Relaxed structures: NbVInC

The amount of Ga in NbVInC was varied, by putting it in place of one In atom in cells of 32 and 16 atoms. In each cell the atoms and the lattice relaxed.

Ga substituting for In in NbVInC (P-3m1), 12.5% Ga, relaxed in r2SCAN:
{"group": "P3m1", "cell": {"a": 6.215, "c": 13.813}, "sites": [["C", "1b", "1/3", "2/3", 0.5034], ["C", "1b", "1/3", "2/3", 0.9973], ["C", "3d", 0.3324, 0.1662, 0.5015], ["C", "3d", 0.3328, 0.1664, 0.9982], ["Ga", "1a", 0, 0, 0.737], ["In", "1c", "2/3", "1/3", 0.2643], ["In", "3d", 0.1668, 0.3336, 0.2642], ["In", "3d", 0.5009, 0.0019, 0.7355], ["Nb", "1a", 0, 0, 0.0872], ["Nb", "1c", "2/3", "1/3", 0.9102], ["Nb", "3d", 0.0007, 0.5004, 0.0871], ["Nb", "3d", 0.1657, 0.3314, 0.908], ["V", "1a", 0, 0, 0.4305], ["V", "1c", "2/3", "1/3", 0.5713], ["V", "3d", 0.0013, 0.5006, 0.4312], ["V", "3d", 0.1646, 0.3291, 0.574]]}

Ga substituting for In in NbVInC (P-3m1), 12.5% Ga, relaxed in PBEsol:
{"group": "P3m1", "cell": {"a": 6.155, "c": 13.761}, "sites": [["C", "1b", "1/3", "2/3", 0.5033], ["C", "1b", "1/3", "2/3", 0.9974], ["C", "3d", 0.3326, 0.1663, 0.5014], ["C", "3d", 0.3328, 0.1664, 0.9982], ["Ga", "1a", 0, 0, 0.7373], ["In", "1c", "2/3", "1/3", 0.2639], ["In", "3d", 0.1668, 0.3336, 0.2637], ["In", "3d", 0.5008, 0.0016, 0.736], ["Nb", "1a", 0, 0, 0.0872], ["Nb", "1c", "2/3", "1/3", 0.9103], ["Nb", "3d", 0.0006, 0.5003, 0.0869], ["Nb", "3d", 0.1658, 0.3315, 0.9084], ["V", "1a", 0, 0, 0.429], ["V", "1c", "2/3", "1/3", 0.5729], ["V", "3d", 0.0014, 0.5007, 0.4297], ["V", "3d", 0.1646, 0.3293, 0.5752]]}

Ga substituting for In in NbVInC (P-3m1), 12.5% Ga, relaxed in r2SCAN+SOC:
{"group": "P3m1", "cell": {"a": 6.215, "c": 13.809}, "sites": [["C", "1b", "1/3", "2/3", 0.5033], ["C", "1b", "1/3", "2/3", 0.9973], ["C", "3d", 0.3324, 0.1662, 0.5015], ["C", "3d", 0.3328, 0.1664, 0.9982], ["Ga", "1a", 0, 0, 0.737], ["In", "1c", "2/3", "1/3", 0.2643], ["In", "3d", 0.1668, 0.3336, 0.2642], ["In", "3d", 0.5009, 0.0018, 0.7355], ["Nb", "1a", 0, 0, 0.0872], ["Nb", "1c", "2/3", "1/3", 0.9102], ["Nb", "3d", 0.0007, 0.5004, 0.0871], ["Nb", "3d", 0.1657, 0.3314, 0.908], ["V", "1a", 0, 0, 0.4305], ["V", "1c", "2/3", "1/3", 0.5714], ["V", "3d", 0.0013, 0.5006, 0.4311], ["V", "3d", 0.1646, 0.3292, 0.574]]}

Ga substituting for In in NbVInC (P-3m1), 12.5% Ga, relaxed in HSE06:
{"group": "P3m1", "cell": {"a": 6.204, "c": 13.705}, "sites": [["C", "1b", "1/3", "2/3", 0.5035], ["C", "1b", "1/3", "2/3", 0.9974], ["C", "3d", 0.3324, 0.1662, 0.5014], ["C", "3d", 0.3329, 0.1665, 0.9982], ["Ga", "1a", 0, 0, 0.7371], ["In", "1c", "2/3", "1/3", 0.2646], ["In", "3d", 0.1668, 0.3335, 0.2644], ["In", "3d", 0.5008, 0.0016, 0.7351], ["Nb", "1a", 0, 0, 0.0867], ["Nb", "1c", "2/3", "1/3", 0.9107], ["Nb", "3d", 0.0006, 0.5003, 0.0866], ["Nb", "3d", 0.1658, 0.3316, 0.9086], ["V", "1a", 0, 0, 0.4327], ["V", "1c", "2/3", "1/3", 0.5691], ["V", "3d", 0.0012, 0.5006, 0.4332], ["V", "3d", 0.1645, 0.3291, 0.5718]]}

Ga substituting for In in NbVInC (P-3m1), 25% Ga, relaxed in r2SCAN:
16
Lattice="3.1019 0 0 -1.5509 2.6863 0 0 0 27.3649" pbc="T T T"
C 0 0 0.064
Nb 0 1.791 1.298
In 1.551 0.895 3.746
V 0 1.791 6.051
C 0 0 7.03
V 1.551 0.895 8.035
Ga 0 1.791 10.069
Nb 1.551 0.895 12.25
C 0 0 13.491
Nb 0 1.791 14.719
In 1.551 0.895 17.169
V 0 1.791 19.473
C 0 0 20.458
V 1.551 0.895 21.442
In 0 1.791 23.747
Nb 1.551 0.895 26.195

Ga substituting for In in NbVInC (P-3m1), 25% Ga, relaxed in PBEsol:
16
Lattice="3.0773 0 0 -1.5386 2.665 0 0 0 27.2162" pbc="T T T"
C 0 0 0.062
Nb 0 1.777 1.287
In 1.539 0.888 3.72
V 0 1.777 6.003
C 0 0 6.988
V 1.539 0.888 7.994
Ga 0 1.777 10.016
Nb 1.539 0.888 12.19
C 0 0 13.422
Nb 0 1.777 14.642
In 1.539 0.888 17.077
V 0 1.777 19.358
C 0 0 20.349
V 1.539 0.888 21.34
In 0 1.777 23.621
Nb 1.539 0.888 26.054

Ga substituting for In in NbVInC (P-3m1), 25% Ga, relaxed in r2SCAN+SOC:
16
Lattice="3.1017 0 0 -1.5509 2.6862 0 0 0 27.3627" pbc="T T T"
C 0 0 0.064
Nb 0 1.791 1.297
In 1.551 0.895 3.746
V 0 1.791 6.05
C 0 0 7.029
V 1.551 0.895 8.034
Ga 0 1.791 10.068
Nb 1.551 0.895 12.249
C 0 0 13.49
Nb 0 1.791 14.718
In 1.551 0.895 17.168
V 0 1.791 19.472
C 0 0 20.457
V 1.551 0.895 21.441
In 0 1.791 23.745
Nb 1.551 0.895 26.193

Ga substituting for In in NbVInC (P-3m1), 25% Ga, relaxed in HSE06:
16
Lattice="3.0958 0 0 -1.5479 2.6811 0 0 0 27.1677" pbc="T T T"
C 0 0 0.059
Nb 0 1.787 1.273
In 1.548 0.894 3.715
V 0 1.787 6.025
C 0 0 6.97
V 1.548 0.894 7.944
Ga 0 1.787 9.992
Nb 1.548 0.894 12.181
C 0 0 13.404
Nb 0 1.787 14.613
In 1.548 0.894 17.054
V 0 1.787 19.364
C 0 0 20.314
V 1.548 0.894 21.263
In 0 1.787 23.573
Nb 1.548 0.894 26.012
